Relaxed structures: amorphous Si36S43Se21

A learned potential made each cell by melting and quenching, and DFT then relaxed it at 0 K.

A cell of the glass, with its volume free (43 S, 21 Se and 36 Si atoms), relaxed in r2SCAN+rVV10:
100
Lattice="14.2103 0 0 0 14.2103 0 0 0 14.2103" pbc="T T T"
Si 8.134 13.34 0.284
S 5.144 8.748 0.509
S 11.867 10.853 0.506
Si 11.432 0.426 0.729
Si 7.507 4.842 0.692
Si 4.563 6.674 0.699
Si 11.636 8.759 0.876
S 6.461 0.264 1.073
Se 12.299 2.509 1.189
S 2.636 6.357 1.585
Si 8.349 11.446 1.721
Se 8.374 3.12 1.923
S 5.953 5.632 1.931
S 9.874 8.294 2.042
Si 10.676 11.646 2.144
S 13.06 8.16 2.365
Si 4.711 9.393 2.48
Se 4.657 11.753 2.522
S 11.426 13.632 2.586
Si 7.556 0.767 2.932
Se 2.466 9.131 2.94
Se 1.082 12.857 2.902
Se 3.868 2.536 3.478
S 11.308 4.798 3.548
Si 11.338 8.729 3.542
Si 2.529 11.289 3.592
Si 9.364 3.916 3.815
Se 8.028 12.728 3.814
Se 6.331 8.632 3.872
S 11.304 10.788 4.042
Si 5.672 1.349 4.369
Si 5.92 12.179 4.488
S 8.476 5.519 4.908
Se 9.57 1.989 5.042
Si 1 13.006 5.206
Si 10.58 5.768 5.302
S 13.136 2.39 5.397
Si 4.102 3.732 5.413
S 4.33 5.893 5.46
S 4.999 13.76 5.494
Si 6.219 10.15 5.607
Se 11.261 7.887 5.651
S 2.299 11.362 5.689
S 13.217 13.002 5.914
S 1.715 0.57 6.116
Se 6.055 2.798 6.13
Si 11.279 2.746 6.392
S 8.155 10.261 6.53
Si 13.844 0.749 6.558
S 2.351 3.685 6.665
Si 2.901 5.712 7.037
S 11.173 4.777 7.105
Se 1.229 7.285 7.178
Se 4.972 9.481 7.384
Se 11.072 1.294 8.15
S 7.618 7.212 8.1
Si 7.138 9.324 8.169
Se 13.364 1.125 8.739
Se 12.767 9.717 8.878
S 1.685 11.592 9.05
S 3.603 5.903 9.058
Si 1.664 6.77 9.384
S 4.562 12.918 9.809
S 14.133 5.607 9.919
Si 8.365 6.83 10.046
S 7.02 10.403 10.013
S 10.203 7.908 10.071
Si 0.378 10.306 10.098
Si 3.329 11.279 10.41
S 8.852 4.787 10.478
S 3.882 9.233 10.477
S 10.27 12.028 10.474
Si 11.824 10.571 10.813
Si 1.848 8.608 10.862
S 1.52 0.359 10.979
S 2.381 3.643 11.113
Si 8.532 11.172 11.413
Si 3.423 13.706 11.441
S 6.869 7.141 11.512
Si 0.454 4.398 11.587
Se 13.026 2.842 11.709
S 13.612 11.277 11.727
Si 10.672 8.882 11.922
Si 2.345 1.848 12.245
Si 7.854 5.392 12.254
S 2.996 11.875 12.446
Se 7.177 12.707 12.418
S 4.339 1.105 12.468
Se 4.049 5.882 12.831
S 8.957 9.689 12.887
Se 1.38 8.592 13.111
S 6.731 3.843 13.168
S 11.834 7.675 13.262
S 0.337 5.258 13.538
Se 13.043 13.881 13.5
Si 13.635 1.836 13.691
Si 2.043 6.499 13.735
S 9.637 0.538 13.808
S 8.962 6.062 13.961
S 1.502 2.007 14.19

A cell of the glass, with its volume free (43 S, 21 Se and 36 Si atoms), relaxed in r2SCAN+rVV10:
100
Lattice="14.3411 0 0 0 14.3411 0 0 0 14.3411" pbc="T T T"
Si 14.032 10.025 0.165
Si 5.856 10.811 0.165
Si 4.721 7.876 0.315
Si 12.155 12.817 0.442
S 9.742 3.995 0.575
Si 0.381 2.732 0.745
Si 9.588 11.139 0.815
S 4.551 0.343 0.993
Si 6.392 1.387 1.318
S 8.024 6.836 1.349
Si 11.712 4.216 1.429
Se 4.024 11.249 1.391
S 13.772 11.764 1.4
Se 13.629 8.15 1.473
S 7.598 10.685 1.671
S 10.394 12.881 1.693
S 10.524 9.462 1.788
Si 1.464 7.922 2.006
Si 8.62 8.674 2.224
Se 6.198 3.429 2.295
Se 2.45 5.785 2.307
S 5.224 8.04 2.423
Se 12.123 2.337 2.687
S 7.626 0.404 2.757
Si 1.14 3.75 2.75
S 11.711 5.652 3.054
Si 4.152 9.75 3.167
S 2.891 2.547 3.286
Se 1.997 9.213 3.782
Si 7.303 2.194 3.865
S 3.729 13.842 4.141
Se 0.133 14.294 4.101
Si 12.521 4.016 4.174
S 8.278 8.086 4.209
S 8.998 3.383 4.342
Si 2.195 0.955 4.458
S 0.25 4.259 4.638
Si 5.283 10.913 4.838
Se 8.413 11.799 4.952
S 10.634 0.471 5.101
S 6.219 1.702 5.618
S 12.023 11.803 5.584
Si 8.006 9.689 5.652
Si 3.845 12.461 5.776
Si 10.051 2.374 5.899
Se 11.769 3.781 6.328
Si 0.457 14.309 6.34
S 1.91 1.501 6.509
S 3.589 4.89 6.496
Se 5.915 9.391 6.494
Si 10.092 11.405 6.459
Si 11.568 13.616 6.619
S 7.056 5.057 6.687
Se 1.567 12.248 6.891
Si 7.112 2.955 7.105
S 9.61 9.443 7.086
Se 1.901 8.12 7.423
S 13.172 0.194 7.68
S 12.63 7.072 7.677
Se 4.84 13.269 7.684
S 9.003 2.224 7.758
Si 5.27 4.808 7.825
Si 2.782 6.101 8.04
S 10.157 12.864 8.025
Si 0.228 7.14 8.594
S 5.694 2.892 8.692
Si 2.815 13.171 8.705
S 1.074 5.205 8.933
Se 4.626 6.317 9.382
Se 1.686 0.646 9.517
Si 12.142 7.247 9.748
S 13.996 8.091 10.406
S 10.433 8.348 10.395
S 2.841 11.962 10.457
S 11.667 5.36 10.637
S 13.563 1.867 11.22
S 12.348 12.926 11.219
Si 2.357 13.858 11.379
Se 4.256 0.832 11.664
Si 10.324 6.633 11.678
Se 8.267 5.786 12.155
Si 13.464 0.189 12.277
Si 11.722 11.698 12.808
Se 5.987 12.281 12.81
S 12.653 9.79 12.917
Se 9.454 11.212 12.896
S 1.066 13.705 13.022
S 1.699 6.652 13.144
Si 5.432 0.093 13.435
S 6.041 9.004 13.411
S 1.615 10.094 13.528
S 7.174 1.316 13.675
S 10.978 7.112 13.668
S 2.327 3.267 14.038
Se 5.025 5.705 14.031
S 12.46 0.466 14.196
Se 13.302 4.459 14.218
Si 9.308 5.952 14.194
Si 2.782 5.262 14.325
Si 2.439 8.305 14.292

A cell of the glass, with its volume free (43 S, 21 Se and 36 Si atoms), relaxed in r2SCAN+rVV10:
100
Lattice="14.2337 0 0 0 14.2337 0 0 0 14.2337" pbc="T T T"
S 8.304 6.633 0.218
Se 1.487 9.42 0.294
S 11.265 4.959 0.901
Se 9.196 10.02 1.025
Si 9.932 1.473 1.177
Se 12.211 1.507 1.172
S 12.608 9.24 1.307
Se 6.512 1.516 1.413
Si 7.503 13.669 1.403
Si 9.573 5.927 1.807
S 9.59 13.658 1.768
S 13.589 12.564 1.857
S 2.92 11.994 1.968
Si 12.189 3.514 2.224
S 0.099 3.613 2.199
Si 10.763 9.176 2.396
Si 2.282 9.868 2.419
Se 4.042 8.464 2.544
Se 8.026 4.606 2.823
Si 13.083 10.649 2.824
Si 1.123 12.988 2.947
S 1.881 0.743 3.142
Si 9.268 2.709 3.125
S 14.135 6.851 3.131
S 2.943 4.805 3.226
S 6.527 12.884 3.151
S 10.188 7.34 3.322
Si 6.473 0.748 3.56
Si 0.824 4.987 3.611
S 11.233 10.611 3.917
Si 0.676 9.95 4.143
Se 11.195 3.356 4.259
S 6.792 9.63 4.28
S 8.168 1.557 4.598
Si 5.078 8.418 4.593
S 5.583 6.371 4.782
Si 3.067 0.403 4.938
S 4.968 1.35 4.95
Si 0.195 7.854 5.037
Si 1.033 12.031 5.043
Si 3.612 5.555 5.112
Se 3.211 12.444 5.591
S 0.515 4.6 5.678
Se 13.485 13.259 5.716
Si 1.662 6.419 6.113
S 7.642 9.421 6.161
Se 12.728 7.952 6.526
Se 4.03 9.096 6.507
S 1.996 1.259 6.613
Se 4.457 4.121 6.7
Si 6.001 9.878 7.458
Si 2.874 2.868 7.652
Se 9.682 1.443 7.801
S 5.689 11.959 7.822
S 10.718 12.389 7.881
Si 12.81 12.682 7.862
S 1.633 6.876 8.134
S 13.958 10.989 8.402
Si 13.69 6.913 8.472
Se 7.442 4.215 8.566
S 1.194 3.474 8.791
Se 12.589 5.161 8.962
S 12.981 0.179 9.075
Si 10.821 14.175 9.091
S 4.609 6.434 9.207
Se 10.688 8.918 9.166
S 6.787 8.974 9.241
S 4.133 2.408 9.552
Si 8.831 2.593 9.553
Si 12.731 9.842 9.746
Si 4.629 11.743 9.682
Se 2.911 13.279 9.677
S 3.516 9.905 9.891
Si 6.204 3.232 10.138
Si 4.961 8.324 10.131
S 13.998 8.242 10.223
S 7.249 1.487 10.58
Si 2.352 3.211 10.553
S 10.218 3.483 10.8
S 6.281 12.197 10.923
Se 9.949 14.009 11.13
Si 4.458 5.787 11.219
Si 10.543 9.26 11.405
Se 12.048 10.99 11.591
S 2.509 4.999 11.714
Si 2.608 13.981 11.837
Se 1.312 1.636 11.886
S 5.855 4.334 11.91
S 8.486 9.386 12.031
Si 10.911 1.823 12.172
S 4.877 7.655 12.175
S 11.157 7.756 12.817
S 1.283 12.633 12.923
Si 5.55 12.591 12.871
Se 4.407 0.3 13.117
S 4.444 10.845 13.432
S 9.105 2.052 13.587
Si 9.319 8.348 13.7
S 7.445 12.612 13.803
Si 2.518 11.381 14.086

A cell of the glass, with its volume free (43 S, 21 Se and 36 Si atoms), relaxed in r2SCAN+rVV10:
100
Lattice="14.2851 0 0 0 14.2851 0 0 0 14.2851" pbc="T T T"
Se 3.714 10.986 0.021
Se 3.233 2.461 0.445
Si 13.318 4.853 0.421
Se 9.227 5.619 0.61
S 1.038 5.491 0.68
Se 10.452 9.488 0.735
Se 10.161 1.825 0.763
S 0.108 10.18 1.046
S 12.077 12.978 1.025
Si 2.183 10.412 1.632
Si 1.849 3.815 1.691
S 6.528 3.506 1.796
S 6.965 10.61 1.842
S 7.11 14.111 1.807
Si 4.494 3.029 2.255
Se 3.127 8.41 2.298
Se 12.154 4.936 2.393
Si 8.977 10.061 2.375
S 0.539 2.403 2.663
S 3.343 4.707 2.914
Si 7.509 12.332 2.933
S 2.254 11.789 3.274
S 9.056 8.235 3.361
S 9.53 11.861 3.388
Si 6.442 0.502 3.711
Si 13.154 3.319 3.669
Se 4.343 1.373 3.82
Si 7.377 3.646 3.776
S 8.926 5.035 3.982
S 11.78 1.799 4.232
Si 2.452 8.335 4.496
S 7.948 1.79 4.569
S 0.954 6.812 4.731
Si 7.379 8.529 4.797
Se 6.404 12.847 4.875
Se 5.81 4.903 4.999
Si 1.694 10.566 4.951
Si 7.747 6.248 5.41
S 13.815 4.277 5.489
Se 13.75 10.605 5.484
Se 11.278 7.001 5.809
S 3.826 7.45 5.94
S 0.731 0.945 6.213
S 2.889 3.877 6.233
Si 2.249 5.994 6.236
Si 11.481 1.814 6.47
S 8.509 9.542 6.483
Si 13.683 2.557 6.73
S 2.481 11.543 6.703
Si 4.916 3.673 6.824
Se 11.628 13.81 6.943
S 5.511 1.664 7.012
Si 9.714 3.427 7.122
Si 9.594 7.899 7.128
Si 0.408 11.728 7.244
Si 13.843 13.913 7.428
Se 8.134 6.166 7.627
Si 11.728 6.383 7.975
Si 1.202 5.693 8.354
S 11.276 4.395 8.517
S 5.638 4.42 8.646
Se 0.254 3.467 8.743
Si 6.472 2.434 8.797
S 3.025 0.34 8.892
Se 8.688 2.102 8.931
Se 13.735 7.016 8.908
S 10.707 8.049 8.93
Se 2.498 8.643 8.852
Se 13.967 10.908 9.263
S 13.854 0.368 9.495
Si 1.367 1.487 9.559
S 2.647 5.35 9.889
S 5.611 7.559 10.05
Si 3.53 7.255 10.332
Si 1.523 10.101 10.295
S 5.84 1.577 10.691
S 3.184 11.365 10.696
Si 3.816 0.891 10.815
S 2.136 2.12 11.422
S 9.541 6.959 11.796
S 10.551 3.8 11.945
Si 5.567 7.123 12.144
Se 0.755 9.045 12.132
S 11.671 0.569 12.27
S 3.477 7.296 12.468
S 12.222 10.867 12.539
S 4.193 13.872 12.505
S 6.462 5.235 12.551
Si 2.805 12.249 12.602
S 0.773 12.76 12.913
Si 10.584 5.619 13.046
Si 8.011 6.551 13.232
Si 11.462 2.424 13.256
Si 14.21 10.821 13.29
S 12.518 6.402 13.48
Se 6.803 8.467 13.485
S 9.343 12.654 13.576
S 13.467 2.978 13.723
Si 10.77 14.155 14.085
Si 11.021 11.49 14.203

A cell of the glass, with its volume free (43 S, 21 Se and 36 Si atoms), relaxed in r2SCAN+rVV10:
100
Lattice="14.5834 0 0 0 14.5834 0 0 0 14.5834" pbc="T T T"
S 1.362 5.01 0
S 6.02 1.58 0.546
S 11.309 4.609 0.706
Se 9.311 11.068 0.843
Si 6.85 14.227 0.798
S 11.096 14.31 0.797
Se 2.469 0.463 0.927
Se 13.063 11.005 0.884
Si 12.971 13.293 0.949
Si 6.275 6.401 1.01
S 5.766 8.496 0.993
S 5.248 12.765 1.078
Si 12.398 6.414 1.198
Se 1.185 8.206 1.307
Si 0.194 6.139 1.408
Se 13.917 2.478 1.794
Si 9.827 13.006 1.905
S 4.969 5.01 1.974
Si 11.185 10.566 2.097
S 8.033 6.075 2.154
Si 3.939 13.933 2.235
Si 0.732 0.82 2.411
S 8.136 14.187 2.479
S 14.057 13.738 2.783
Si 6.701 4.797 3.218
S 11.969 6.801 3.289
S 7.607 2.884 3.388
Si 1.671 7.61 3.436
Se 0.796 5.532 3.561
Si 11.092 8.716 3.565
Se 2.565 12.476 3.575
Se 10.939 12.241 3.705
S 4.794 0.422 3.875
Se 3.886 7.6 4.066
Se 6.237 11.095 4.23
Se 8.908 8.564 4.269
S 1.401 1.323 4.42
S 0.941 9.145 4.758
Si 2.939 14.521 4.818
Si 4.097 11.272 4.937
Si 2.989 9.237 5.331
Si 7.793 3.476 5.438
Se 6.317 5.216 5.432
S 11.953 9.517 5.393
Se 9.878 4.101 6.086
Si 9.928 9.524 6.054
Si 7.038 11.036 6.408
S 9.104 11.489 6.538
Se 10.958 0.492 6.634
S 7.465 1.824 6.748
S 3.029 14.24 6.898
S 6.697 9.025 7.027
Si 4.066 12.339 7.01
Si 9.527 2.169 7.246
S 3.256 8.863 7.412
S 6.098 12.54 7.631
S 10.025 8.376 7.839
S 0.656 11.306 7.76
Si 2.697 10.788 8.15
Si 8.125 8.867 8.624
Si 11.649 0.914 8.763
Se 13.709 1.865 8.973
S 14.559 7.825 9.109
Se 4.239 3.256 9.327
Se 9.961 2.285 9.47
S 8.056 10.569 9.929
Si 0.694 11.614 9.886
S 11.935 13.723 9.926
S 7.537 7.341 9.965
S 3.344 6.807 10.296
Se 2.726 10.698 10.409
S 1.033 13.664 10.378
Si 13.756 0.137 10.459
S 0.939 4.693 10.505
Si 1.204 6.826 10.536
Si 3.053 4.726 10.653
Si 13.622 8.711 10.846
S 13.573 10.883 10.875
S 11.558 8.35 11.019
Si 7.353 9.066 11.232
Si 4.876 2.625 11.41
S 6.979 2.644 11.904
S 4.487 0.601 12.027
S 12.579 5.347 12.014
S 5.376 9.184 12.05
Se 0.521 7.937 12.404
S 3.785 4.045 12.548
Si 10.91 6.784 12.513
Si 13.661 0.867 12.671
Se 11.662 1.932 12.907
S 0.832 2.078 12.94
Si 6.306 1.005 13.067
S 8.408 8.955 13.065
S 7.599 13.904 13.407
S 6.495 6.09 13.519
Si 12.473 3.988 13.583
Si 6.47 8.226 13.597
S 14.056 13.619 13.735
Si 14.579 3.412 14.358
Se 11.87 8.097 14.445

A cell of the glass, with its volume free (43 S, 21 Se and 36 Si atoms), relaxed in r2SCAN+rVV10:
100
Lattice="14.1752 0 0 0 14.1752 0 0 0 14.1752" pbc="T T T"
Se 4.586 11.727 0.122
S 1.932 9.199 0.181
S 7.629 8.97 0.424
Si 13.768 13.951 0.802
Si 8.629 7.15 0.931
Se 10.952 2.009 0.992
Si 0.642 10.723 0.973
Se 0.755 1.641 1.179
Si 13.03 3.043 1.159
S 13.447 6.176 1.261
Si 3.397 10.209 1.355
Se 7.853 12.478 1.354
Se 12.865 9.786 1.62
S 10.389 7.597 2.019
Si 11.727 11.774 1.954
Si 5.675 12.408 2.013
S 7.738 5.761 2.274
S 5.074 0.193 2.627
Se 4.647 8.815 2.599
Se 2.023 11.514 2.671
S 13.103 13.199 2.703
Si 12.838 4.742 2.905
Se 2.433 5.979 3.194
Si 9.604 6.067 3.286
S 10.724 4.301 3.407
Si 8.439 11.948 3.458
Si 5.51 10.675 3.645
S 10.485 11.354 3.662
S 6.87 2.593 4.234
S 7.507 10.154 4.193
Si 6.238 0.56 4.404
S 3.382 2.865 4.415
Se 14.095 3.432 4.388
S 13.202 6.63 4.351
Si 0.733 5.509 4.73
S 8.019 13.583 4.812
S 1.63 13.738 4.81
Si 3.497 4.988 4.908
Se 5.633 5.805 5.114
S 9.325 6.98 5.203
Si 2.016 11.747 5.537
S 0.41 10.307 5.594
Si 4.212 10.826 5.625
Si 6.433 3.852 5.944
S 4.971 0.171 6.09
S 3.867 8.765 6.165
Si 3.838 1.986 6.28
S 13.008 0.224 6.571
Se 2.067 5.52 6.62
Si 0.927 0.018 6.753
Si 9.736 5.612 6.772
S 11.582 4.56 7.048
Se 8.306 3.901 7.22
S 5.03 3.273 7.458
Se 5.319 11.486 7.517
Se 2.035 1.727 7.72
S 7.118 8.362 7.737
Si 0.307 10.634 7.702
Si 5.166 9.228 7.786
S 1.709 12.364 7.767
Se 10.702 12 7.853
S 13.514 6.965 8.157
S 9.909 6.996 8.413
Si 11.999 13.826 8.392
Si 11.727 5.935 8.664
Si 12.524 11.136 8.896
S 10.985 1.422 8.965
S 1.379 9.4 9.079
Si 6.577 7.869 9.734
S 4.543 8.534 9.696
Si 13.923 8.211 9.818
S 13.261 12.927 9.846
S 6.184 1.642 10.139
S 6.83 5.777 10.111
Se 12.111 9.499 10.409
S 3.563 5.066 10.55
S 0.562 3.667 10.714
Se 11.573 5.256 10.838
Si 10.353 0.988 10.978
S 7.768 9.024 11.085
S 8.95 13.531 11.056
Si 7.651 0.974 11.54
S 0.496 7.231 11.539
Si 5.334 5.525 11.625
S 9.119 2.525 11.743
Si 13.692 5.295 11.661
Si 2.383 3.813 11.835
S 3.1 1.763 11.887
S 12.202 0.824 11.987
Si 5.203 2.015 12.005
S 5.243 7.287 12.84
Si 7.325 7.868 12.814
Se 5.854 3.902 13.112
S 8.728 6.295 13.148
S 6.323 0.586 13.172
Se 0.619 12.402 13.623
Se 2.065 4.707 13.891
Si 13.884 4.741 13.93
Si 11.766 0.266 13.994
Se 10.751 12.379 14.137
